Relaxed surfaces of FeV5Lu6O24 (I-4m2)

Miller indices refer to the conventional cell with roughly a = 7.0 Å, c = 18.7 Å. A slab's termination, or an adsorbate's site, needn't be the most stable one. Unless it was free, the lattice is the bulk crystal's, which may come from another functional.

A (100) slab with H added as an adsorbate (3 Fe, 1 H, 18 Lu, 72 O and 15 V atoms, net moment 10 μB), relaxed in r2SCAN+U with the first 36 atoms held:
109
Lattice="7.0018 0 0 0 18.7035 0 0 0 24.8653" pbc="T T F"
O 3.497 0.347 6.431
O 3.498 6.616 6.424
O 6.998 7.43 6.435
O 3.497 12.816 6.428
O 6.998 13.634 6.426
O 6.999 1.213 6.478
O 2.202 2.693 7.534
O 4.793 2.692 7.534
O 2.203 15.159 7.537
O 4.792 15.158 7.538
Fe 6.998 0.004 7.612
V 3.497 1.541 7.594
O 1.298 5.117 7.566
O 5.698 5.115 7.565
V 6.998 6.263 7.614
V 3.497 7.767 7.618
O 2.2 8.922 7.59
O 4.794 8.923 7.59
O 1.298 11.327 7.566
O 5.696 11.329 7.567
V 6.998 12.477 7.611
V 3.497 14.002 7.588
O 1.241 17.495 7.584
O 5.753 17.495 7.583
Lu 3.498 4.714 7.748
Lu 6.999 3.096 7.774
Lu 6.998 9.318 7.76
Lu 3.497 10.937 7.78
Lu 6.998 15.532 7.756
Lu 3.497 17.189 7.755
O 3.497 0.501 8.986
O 6.998 1.144 8.952
O 3.498 6.702 8.986
O 6.998 7.308 9.003
O 3.496 12.972 8.986
O 6.999 13.523 8.996
O 0.031 3.578 9.894
O 3.533 4.207 9.871
O 6.992 9.801 9.889
O 3.47 10.545 9.944
O 6.954 16.018 9.887
O 3.527 16.704 9.872
O 2.159 14.515 11.144
O 1.325 18.201 11.126
Lu 3.51 0.029 11.182
Lu 0.051 1.522 11.225
O 2.241 2.034 11.182
O 4.854 2.045 11.228
V 3.544 3.125 11.196
V 0.024 4.689 11.187
O 1.322 5.792 11.178
O 5.702 5.765 11.18
Lu 3.513 6.255 11.158
Lu 6.986 7.771 11.181
O 2.24 8.21 11.17
O 4.748 8.205 11.161
Fe 3.489 9.363 11.182
V 6.972 10.908 11.193
O 1.268 12.002 11.204
O 5.661 11.981 11.178
Lu 3.464 12.513 11.179
Lu 6.97 14.004 11.186
O 4.78 14.499 11.207
V 3.475 15.59 11.17
V 7 17.135 11.179
O 5.703 18.24 11.217
O 3.454 10.538 12.428
O 0.06 3.62 12.507
O 3.533 4.25 12.493
O 6.965 9.765 12.486
O 0 16.026 12.481
O 3.442 16.68 12.482
O 0.302 1.151 13.35
O 3.496 0.436 13.399
O 3.466 6.773 13.37
O 6.911 7.232 13.377
O 3.391 12.966 13.382
O 6.892 13.524 13.369
Lu 0.321 2.982 14.59
Lu 3.497 4.877 14.585
Lu 6.922 9.313 14.599
Lu 3.398 10.979 14.581
Lu 6.854 15.577 14.615
Lu 3.364 17.125 14.607
V 3.436 7.831 14.747
Fe 6.844 0.052 14.785
V 3.714 1.388 14.818
O 5.69 4.917 14.845
O 1.3 5.107 14.812
V 6.923 6.176 14.756
O 2.114 8.941 14.806
O 4.727 8.965 14.779
O 1.192 11.328 14.796
O 5.599 11.34 14.805
V 6.896 12.494 14.759
V 3.36 13.997 14.778
O 4.659 15.131 14.843
O 2.072 15.164 14.808
O 5.581 17.493 14.78
O 2.68 2.811 14.871
O 1.072 17.493 14.887
O 5.363 1.834 14.951
O 3.495 6.676 15.939
O 6.897 7.345 15.924
O 3.359 12.818 15.946
O 6.89 13.649 15.944
O 3.326 0.24 15.972
O 0.583 1.285 16.075
H 1.451 0.966 16.366

A (100) slab with H added as an adsorbate (3 Fe, 1 H, 18 Lu, 72 O and 15 V atoms, net moment 10 μB), relaxed in r2SCAN+U with the first 36 atoms held:
109
Lattice="7.0018 0 0 0 18.7035 0 0 0 24.8653" pbc="T T F"
O 3.497 0.347 6.431
O 3.498 6.616 6.424
O 6.998 7.43 6.435
O 3.497 12.816 6.428
O 6.998 13.634 6.426
O 6.999 1.213 6.478
O 2.202 2.693 7.534
O 4.793 2.692 7.534
O 2.203 15.159 7.537
O 4.792 15.158 7.538
Fe 6.998 0.004 7.612
V 3.497 1.541 7.594
O 1.298 5.117 7.566
O 5.698 5.115 7.565
V 6.998 6.263 7.614
V 3.497 7.767 7.618
O 2.2 8.922 7.59
O 4.794 8.923 7.59
O 1.298 11.327 7.566
O 5.696 11.329 7.567
V 6.998 12.477 7.611
V 3.497 14.002 7.588
O 1.241 17.495 7.584
O 5.753 17.495 7.583
Lu 3.498 4.714 7.748
Lu 6.999 3.096 7.774
Lu 6.998 9.318 7.76
Lu 3.497 10.937 7.78
Lu 6.998 15.532 7.756
Lu 3.497 17.189 7.755
O 3.497 0.501 8.986
O 6.998 1.144 8.952
O 3.498 6.702 8.986
O 6.998 7.308 9.003
O 3.496 12.972 8.986
O 6.999 13.523 8.996
O 6.994 3.577 9.885
O 3.497 4.207 9.87
O 0.001 9.802 9.886
O 3.493 10.544 9.94
O 0.001 16.021 9.901
O 3.503 16.702 9.868
Lu 3.502 0.033 11.176
Lu 6.993 1.523 11.208
O 2.183 2.033 11.187
O 4.805 2.022 11.18
V 3.497 3.112 11.18
V 7.001 4.691 11.177
O 1.307 5.78 11.174
O 5.689 5.776 11.182
Lu 3.498 6.25 11.18
Lu 6.995 7.785 11.183
O 2.243 8.205 11.188
O 4.748 8.203 11.18
Fe 3.496 9.359 11.178
V 6.997 10.918 11.185
O 1.302 12.004 11.197
O 5.694 12.007 11.176
Lu 3.501 12.508 11.175
Lu 0.009 14.001 11.187
O 2.199 14.504 11.166
O 4.823 14.528 11.194
V 3.502 15.594 11.171
V 0.012 17.131 11.201
O 1.308 18.237 11.179
O 5.692 18.208 11.208
O 3.497 10.535 12.419
O 0.009 3.6 12.48
O 3.5 4.213 12.487
O 6.982 9.799 12.483
O 0.08 16.032 12.511
O 3.476 16.699 12.477
O 3.471 0.478 13.377
O 6.954 1.174 13.416
O 3.5 6.698 13.381
O 6.991 7.305 13.369
O 3.5 12.945 13.372
O 6.95 13.516 13.381
Lu 0.023 3.11 14.608
Lu 3.508 4.707 14.611
Lu 6.984 9.309 14.606
Lu 3.471 10.918 14.582
Lu 6.966 15.502 14.637
Lu 3.604 17.149 14.58
O 5.758 17.416 14.634
V 3.491 7.76 14.75
O 2.183 15.166 14.726
Fe 6.866 0.112 14.831
V 3.513 1.536 14.758
O 2.237 2.704 14.826
O 4.807 2.677 14.781
O 1.311 5.129 14.806
O 5.704 5.112 14.821
V 7.001 6.263 14.761
O 2.19 8.915 14.778
O 4.783 8.92 14.775
O 1.265 11.31 14.772
O 5.664 11.329 14.834
V 6.971 12.465 14.762
V 3.451 13.978 14.761
O 4.774 15.093 14.87
O 1.321 17.563 15.335
O 3.577 0.34 15.934
O 3.501 6.613 15.946
O 6.996 7.434 15.938
O 3.395 12.802 15.931
O 0.073 1.353 15.969
O 0.007 13.621 15.953
H 1.585 17.957 16.179

A (100) slab with H added as an adsorbate (3 Fe, 1 H, 18 Lu, 72 O and 15 V atoms, net moment 10 μB), relaxed in r2SCAN+U with the first 36 atoms held:
109
Lattice="7.0018 0 0 0 18.7035 0 0 0 24.8653" pbc="T T F"
O 3.497 0.347 6.431
O 3.498 6.616 6.424
O 6.998 7.43 6.435
O 3.497 12.816 6.428
O 6.998 13.634 6.426
O 6.999 1.213 6.478
O 2.202 2.693 7.534
O 4.793 2.692 7.534
O 2.203 15.159 7.537
O 4.792 15.158 7.538
Fe 6.998 0.004 7.612
V 3.497 1.541 7.594
O 1.298 5.117 7.566
O 5.698 5.115 7.565
V 6.998 6.263 7.614
V 3.497 7.767 7.618
O 2.2 8.922 7.59
O 4.794 8.923 7.59
O 1.298 11.327 7.566
O 5.696 11.329 7.567
V 6.998 12.477 7.611
V 3.497 14.002 7.588
O 1.241 17.495 7.584
O 5.753 17.495 7.583
Lu 3.498 4.714 7.748
Lu 6.999 3.096 7.774
Lu 6.998 9.318 7.76
Lu 3.497 10.937 7.78
Lu 6.998 15.532 7.756
Lu 3.497 17.189 7.755
O 3.497 0.501 8.986
O 6.998 1.144 8.952
O 3.498 6.702 8.986
O 6.998 7.308 9.003
O 3.496 12.972 8.986
O 6.999 13.523 8.996
O 0.012 3.563 9.886
O 3.506 4.206 9.874
O 0.038 9.791 9.895
O 3.6 10.572 9.915
O 7 16.027 9.888
O 3.507 16.711 9.88
O 4.752 8.148 10.997
Lu 3.503 0.029 11.182
Lu 0.006 1.511 11.183
O 2.195 2.027 11.179
O 4.82 2.03 11.19
V 3.506 3.11 11.185
V 0.018 4.672 11.18
O 5.686 5.726 11.185
O 1.311 5.774 11.155
Lu 3.515 6.24 11.18
Lu 6.892 7.766 11.155
Fe 3.597 9.436 11.224
V 6.998 10.921 11.189
O 1.302 12.005 11.202
O 5.706 12.02 11.173
Lu 3.501 12.519 11.18
Lu 0.005 14 11.185
O 2.19 14.529 11.176
O 4.818 14.53 11.189
V 3.504 15.605 11.188
V 0.002 17.13 11.188
O 1.31 18.226 11.185
O 5.697 18.228 11.193
O 2.151 8.231 11.625
O 0.026 3.575 12.485
O 3.494 4.21 12.496
O 6.905 9.813 12.497
O 3.436 10.636 12.473
O 0.004 16.021 12.487
O 3.501 16.712 12.497
H 2.046 8.316 12.595
O 3.487 0.514 13.382
O 0.014 1.155 13.42
O 3.643 6.692 13.392
O 6.91 7.304 13.361
O 3.494 13.042 13.396
O 0.038 13.52 13.388
O 2.149 8.819 14.538
Lu 0.014 3.104 14.597
Lu 3.518 4.704 14.621
Lu 6.944 9.338 14.622
Lu 3.479 10.99 14.581
Lu 0.006 15.547 14.617
Lu 3.504 17.202 14.616
O 1.316 5.154 14.743
V 3.509 7.758 14.748
Fe 0.003 0.02 14.761
V 3.503 1.55 14.774
O 4.805 2.693 14.811
V 6.995 6.275 14.755
O 5.683 11.373 14.793
V 0.01 12.483 14.777
V 3.503 14.038 14.805
O 1.246 17.512 14.789
O 5.761 17.513 14.775
O 2.217 2.718 14.858
O 5.714 5.107 14.868
O 4.744 8.983 14.876
O 1.277 11.276 14.875
O 2.21 15.196 14.861
O 4.804 15.188 14.86
O 3.517 0.36 15.94
O 0.005 1.232 15.895
O 0.01 7.453 15.929
O 3.441 6.627 15.954
O 3.482 12.839 15.955
O 6.999 13.644 15.956

A (100) slab with H added as an adsorbate (3 Fe, 1 H, 18 Lu, 72 O and 15 V atoms, net moment 10 μB), relaxed in r2SCAN+U with the first 36 atoms held:
109
Lattice="7.0018 0 0 0 18.7035 0 0 0 24.8653" pbc="T T F"
O 3.497 0.347 6.431
O 3.498 6.616 6.424
O 6.998 7.43 6.435
O 3.497 12.816 6.428
O 6.998 13.634 6.426
O 6.999 1.213 6.478
O 2.202 2.693 7.534
O 4.793 2.692 7.534
O 2.203 15.159 7.537
O 4.792 15.158 7.538
Fe 6.998 0.004 7.612
V 3.497 1.541 7.594
O 1.298 5.117 7.566
O 5.698 5.115 7.565
V 6.998 6.263 7.614
V 3.497 7.767 7.618
O 2.2 8.922 7.59
O 4.794 8.923 7.59
O 1.298 11.327 7.566
O 5.696 11.329 7.567
V 6.998 12.477 7.611
V 3.497 14.002 7.588
O 1.241 17.495 7.584
O 5.753 17.495 7.583
Lu 3.498 4.714 7.748
Lu 6.999 3.096 7.774
Lu 6.998 9.318 7.76
Lu 3.497 10.937 7.78
Lu 6.998 15.532 7.756
Lu 3.497 17.189 7.755
O 3.497 0.501 8.986
O 6.998 1.144 8.952
O 3.498 6.702 8.986
O 6.998 7.308 9.003
O 3.496 12.972 8.986
O 6.999 13.523 8.996
O 6.993 3.581 9.885
O 3.496 4.21 9.873
O 0.009 9.803 9.885
O 3.499 10.546 9.942
O 0.008 16.024 9.887
O 3.486 16.706 9.878
Lu 3.493 0.031 11.18
Lu 6.984 1.523 11.201
O 2.178 2.036 11.193
O 4.801 2.023 11.173
V 3.495 3.113 11.182
V 0.008 4.695 11.176
O 1.317 5.778 11.169
O 5.7 5.779 11.185
Lu 3.508 6.255 11.18
Lu 0.005 7.793 11.18
O 2.253 8.205 11.188
O 4.758 8.205 11.179
Fe 3.505 9.363 11.179
V 0.002 10.922 11.183
O 1.308 12.006 11.193
O 5.7 12.008 11.172
Lu 3.506 12.516 11.182
Lu 0.003 14.005 11.185
O 2.194 14.507 11.183
O 4.816 14.534 11.188
V 3.494 15.601 11.185
V 7 17.132 11.186
O 1.296 18.24 11.198
O 5.681 18.211 11.183
O 3.505 10.539 12.42
O 0.023 3.6 12.482
O 3.52 4.208 12.495
O 6.996 9.801 12.48
O 0.03 16.023 12.484
O 3.469 16.704 12.494
O 3.482 0.498 13.384
O 6.906 1.173 13.408
O 3.516 6.7 13.382
O 0.021 7.307 13.365
O 3.559 12.952 13.38
O 6.967 13.514 13.37
Lu 0.045 3.115 14.586
Lu 3.536 4.723 14.614
Lu 0.015 9.323 14.604
Lu 3.511 10.932 14.585
Lu 6.985 15.529 14.62
Lu 3.493 17.166 14.615
O 5.73 17.49 14.622
Fe 0.034 18.659 14.707
V 3.546 1.543 14.765
O 2.271 2.718 14.817
O 1.332 5.124 14.806
O 5.732 5.107 14.802
V 0.025 6.267 14.754
V 3.517 7.765 14.75
O 2.218 8.919 14.787
O 4.815 8.914 14.769
O 1.308 11.324 14.773
O 5.709 11.314 14.825
V 0.002 12.472 14.756
V 3.507 13.982 14.777
O 2.192 15.095 14.752
O 4.865 2.659 14.861
O 4.777 15.168 14.895
O 1.253 17.422 15.017
O 3.531 6.612 15.945
O 0.017 7.431 15.935
O 3.473 12.794 15.939
O 0.006 13.624 15.945
O 3.496 0.365 15.95
O 0.242 1.311 16.022
H 1.024 1.176 16.569

A (100) slab (3 Fe, 18 Lu, 72 O and 15 V atoms, net moment 9 μB), relaxed in r2SCAN+U with the first 36 atoms held:
108
Lattice="7.0018 0 0 0 18.7035 0 0 0 24.8653" pbc="T T F"
O 3.497 0.347 6.431
O 3.498 6.616 6.424
O 6.998 7.43 6.435
O 3.497 12.816 6.428
O 6.998 13.634 6.426
O 6.999 1.213 6.478
O 2.202 2.693 7.534
O 4.793 2.692 7.534
O 2.203 15.159 7.537
O 4.792 15.158 7.538
Fe 6.998 0.004 7.612
V 3.497 1.541 7.594
O 1.298 5.117 7.566
O 5.698 5.115 7.565
V 6.998 6.263 7.614
V 3.497 7.767 7.618
O 2.2 8.922 7.59
O 4.794 8.923 7.59
O 1.298 11.327 7.566
O 5.696 11.329 7.567
V 6.998 12.477 7.611
V 3.497 14.002 7.588
O 1.241 17.495 7.584
O 5.753 17.495 7.583
Lu 3.498 4.714 7.748
Lu 6.999 3.096 7.774
Lu 6.998 9.318 7.76
Lu 3.497 10.937 7.78
Lu 6.998 15.532 7.756
Lu 3.497 17.189 7.755
O 3.497 0.501 8.986
O 6.998 1.144 8.952
O 3.498 6.702 8.986
O 6.998 7.308 9.003
O 3.496 12.972 8.986
O 6.999 13.523 8.996
O 6.998 3.58 9.885
O 3.499 4.209 9.873
O 7 9.804 9.885
O 3.498 10.546 9.944
O 6.999 16.026 9.885
O 3.497 16.708 9.875
Lu 3.498 0.034 11.183
Lu 6.999 1.519 11.181
O 2.185 2.029 11.182
O 4.811 2.029 11.185
V 3.497 3.113 11.183
V 6.999 4.689 11.183
O 1.306 5.774 11.182
O 5.69 5.773 11.186
Lu 3.498 6.255 11.183
Lu 6.999 7.791 11.184
O 2.246 8.207 11.184
O 4.75 8.207 11.183
Fe 3.498 9.365 11.183
V 6.999 10.923 11.183
O 1.302 12.009 11.184
O 5.694 12.009 11.182
Lu 3.498 12.519 11.184
Lu 6.999 14.005 11.183
O 2.186 14.523 11.184
O 4.81 14.524 11.181
V 3.498 15.603 11.183
V 6.998 17.134 11.183
O 1.305 18.227 11.184
O 5.691 18.228 11.184
O 3.499 10.546 12.423
O 7 3.582 12.481
O 3.496 4.208 12.494
O 6.997 9.805 12.481
O 6.998 16.026 12.482
O 3.499 16.707 12.491
O 3.497 0.5 13.381
O 0 1.145 13.414
O 3.498 6.701 13.381
O 0 7.31 13.363
O 3.504 12.972 13.381
O 6.997 13.524 13.37
Lu 7.001 3.093 14.594
Lu 3.499 4.713 14.618
Lu 7.001 9.317 14.606
Lu 3.501 10.937 14.586
Lu 6.999 15.53 14.61
Lu 3.498 17.188 14.612
V 3.499 7.767 14.748
Fe 0.003 0.003 14.751
V 3.5 1.54 14.774
O 2.206 2.695 14.834
O 4.796 2.691 14.833
O 1.299 5.117 14.801
O 5.699 5.116 14.799
V 7 6.263 14.751
O 2.202 8.923 14.777
O 4.797 8.921 14.774
O 1.302 11.33 14.797
O 5.7 11.325 14.801
V 7 12.477 14.755
V 3.502 14.002 14.779
O 2.204 15.154 14.828
O 4.793 15.163 14.831
O 1.245 17.49 14.781
O 5.757 17.498 14.781
O 3.499 0.347 15.937
O 0.001 1.21 15.888
O 3.5 6.616 15.942
O 6.999 7.43 15.931
O 3.502 12.815 15.939
O 6.999 13.633 15.94
